Relaxed structures: Ag(001) on Ga2O3(100) (β-gallia structure)

The metal film is strained to fit the substrate, and the learned potential PET-MAD placed it. DFT then relaxed the substrate's upper half and the film's two nearest planes, with the rest of the film rigid.

The substrate's slab alone (32 Ga and 48 O atoms), relaxed in r2SCAN+rVV10:
80
Lattice="6.0645 5.7942 0 -6.0645 5.7942 0 0 0 30.0412" pbc="T T F"
O -3.031 3.113 5.521
O 0.002 3.113 5.521
O 3.034 3.113 5.521
O -3.034 5.622 5.5
O -0.001 5.622 5.5
O 3.031 5.622 5.5
O 0.002 8.907 5.521
O -0.001 11.416 5.5
Ga -4.549 4.37 5.765
Ga -1.517 4.37 5.765
Ga 1.515 4.37 5.765
Ga 4.548 4.37 5.765
Ga 0.001 1.465 6.404
Ga -3.031 7.26 6.404
Ga 0.001 7.26 6.404
Ga 3.033 7.26 6.404
O -1.515 1.456 7.475
O 1.517 1.456 7.475
O -1.515 7.25 7.475
O 1.517 7.25 7.475
O -4.547 4.403 7.658
O -1.515 4.403 7.658
O 1.517 4.403 7.658
O 4.549 4.403 7.658
Ga -3.031 4.366 8.669
Ga 0.001 4.366 8.669
Ga 3.033 4.366 8.669
Ga 0.001 10.161 8.669
Ga -1.516 1.556 9.451
Ga 1.516 1.556 9.451
O 0 2.764 9.529
Ga -1.516 7.35 9.451
Ga 1.516 7.35 9.451
O -3.032 8.558 9.529
O 0 8.558 9.529
O 3.032 8.558 9.529
O 0 0.158 9.618
O -3.032 5.952 9.618
O 0 5.952 9.618
O 3.032 5.952 9.618
O -4.55 7.124 11.445
O -1.517 7.124 11.445
O 1.515 7.124 11.445
O 4.547 7.124 11.445
O -4.55 4.547 11.51
O -1.518 4.547 11.51
O 1.514 4.547 11.51
O 4.547 4.547 11.51
Ga -3.034 5.748 11.637
Ga -0.002 5.748 11.637
Ga 3.03 5.748 11.637
Ga -0.002 11.542 11.637
Ga -1.517 2.939 12.362
Ga 1.515 2.938 12.362
Ga -1.517 8.733 12.362
Ga 1.515 8.733 12.362
O -3.034 2.902 13.379
O -0.001 2.902 13.379
O 3.031 2.902 13.379
O -0.001 8.697 13.379
O -0.003 0.044 13.585
O -3.035 5.839 13.585
O -0.003 5.839 13.585
O 3.029 5.839 13.585
Ga -4.551 5.826 14.648
Ga -1.519 5.826 14.648
Ga 1.513 5.826 14.648
Ga 4.545 5.826 14.648
Ga -3.035 2.922 15.269
Ga -0.003 2.922 15.269
Ga 3.03 2.922 15.269
Ga -0.002 8.716 15.269
O -1.519 1.671 15.533
O 1.514 1.672 15.533
O -1.519 4.178 15.514
O 1.514 4.178 15.514
O -1.519 7.466 15.533
O 1.514 7.466 15.533
O -1.519 9.972 15.514
O 1.514 9.972 15.514

The strained film alone (36 Ag atoms), relaxed in r2SCAN+rVV10:
36
Lattice="6.0645 5.7942 0 -6.0645 5.7942 0 0 0 30.0412" pbc="T T F"
Ag 0.885 2.808 17.583
Ag -1.136 4.74 17.583
Ag 2.907 4.74 17.583
Ag -3.158 6.671 17.583
Ag 0.885 6.671 17.583
Ag 4.928 6.671 17.583
Ag -1.136 8.603 17.583
Ag 2.907 8.602 17.583
Ag 0.885 10.534 17.583
Ag 0.886 0.877 19.683
Ag -1.135 2.809 19.683
Ag 2.908 2.809 19.683
Ag -3.157 4.74 19.683
Ag 0.886 4.74 19.683
Ag 4.929 4.74 19.683
Ag -1.135 6.672 19.683
Ag 2.908 6.671 19.683
Ag 0.886 8.603 19.683
Ag 0.888 2.812 21.811
Ag -1.133 4.743 21.811
Ag 2.91 4.743 21.811
Ag -3.155 6.674 21.811
Ag 0.888 6.674 21.811
Ag 4.931 6.674 21.811
Ag -1.133 8.606 21.811
Ag 2.91 8.606 21.811
Ag 0.888 10.537 21.811
Ag 0.888 0.88 23.849
Ag -1.133 2.812 23.849
Ag 2.91 2.812 23.849
Ag -3.155 4.743 23.849
Ag 0.888 4.743 23.849
Ag 4.931 4.743 23.849
Ag -1.133 6.675 23.849
Ag 2.91 6.675 23.849
Ag 0.888 8.606 23.849
